Relaxed crystal structures

ZrCl3 (P-62m), relaxed in r2SCAN+D4:
{"group": "P-62m", "cell": {"a": 6.437, "c": 6.075}, "sites": [["Zr", "2e", 0, 0, 0.2394], ["Cl", "3f", 0.3214, 0, 0], ["Cl", "3g", 0.6862, 0, 0.5]]}

ZrCl4 (Cmmm), relaxed in r2SCAN+D4:
{"group": "Cmmm", "cell": {"a": 8.526, "b": 8.499, "c": 3.773}, "sites": [["Zr", "2a", 0, 0, 0], ["Cl", "4h", 0.201, 0, 0.5], ["Cl", "4i", 0, 0.2794, 0]]}

ZrCl4 (P21/c), relaxed in r2SCAN+D4:
{"group": "P2_1/c", "cell": {"a": 7.286, "b": 6.253, "c": 6.882, "beta": 121.23}, "sites": [["Zr", "2a", 0, 0, 0], ["Cl", "4e", 0.1418, 0.3197, 0.2722], ["Cl", "4e", 0.6605, 0.1632, 0.7787]]}

ZrCl4 (Fdd2), relaxed in r2SCAN+D4:
{"group": "Fdd2", "cell": {"a": 11.505, "b": 12.155, "c": 7.476}, "sites": [["Zr", "8a", 0, 0, 0], ["Cl", "16b", 0.1369, 0.1626, 0.971], ["Cl", "16b", 0.1221, 0.9106, 0.1987]]}

ZrCl4 (Fdd2), relaxed in r2SCAN+rVV10:
{"group": "Fdd2", "cell": {"a": 11.454, "b": 12.15, "c": 7.374}, "sites": [["Zr", "8a", 0, 0, 0], ["Cl", "16b", 0.135, 0.1641, 0.968], ["Cl", "16b", 0.1241, 0.9121, 0.2013]]}

ZrCl4 (Imma), relaxed in r2SCAN+D4:
{"group": "Imma", "cell": {"a": 8.385, "b": 7.579, "c": 8.665}, "sites": [["Zr", "4e", 0, 0.25, 0.0163], ["Cl", "8h", 0, 0.9789, 0.1956], ["Cl", "8i", 0.2827, 0.25, 0.0313]]}

ZrCl4 (C2/m), relaxed in r2SCAN+D4:
{"group": "C2/m", "cell": {"a": 9.928, "b": 7.963, "c": 6.677, "beta": 93.23}, "sites": [["Zr", "4i", 0.802, 0, 0.0645], ["Cl", "4i", 0.0458, 0, 0.2397], ["Cl", "4i", 0.6797, 0, 0.3528], ["Cl", "8j", 0.8611, 0.3116, 0.1468]]}

ZrCl4 (I41/amd), relaxed in r2SCAN+D4:
{"group": "I4_1/amd", "origin": 1, "cell": {"a": 7.872, "c": 7.315}, "sites": [["Zr", "4a", 0, 0, 0], ["Cl", "16h", 0, 0.3088, 0.9271]]}
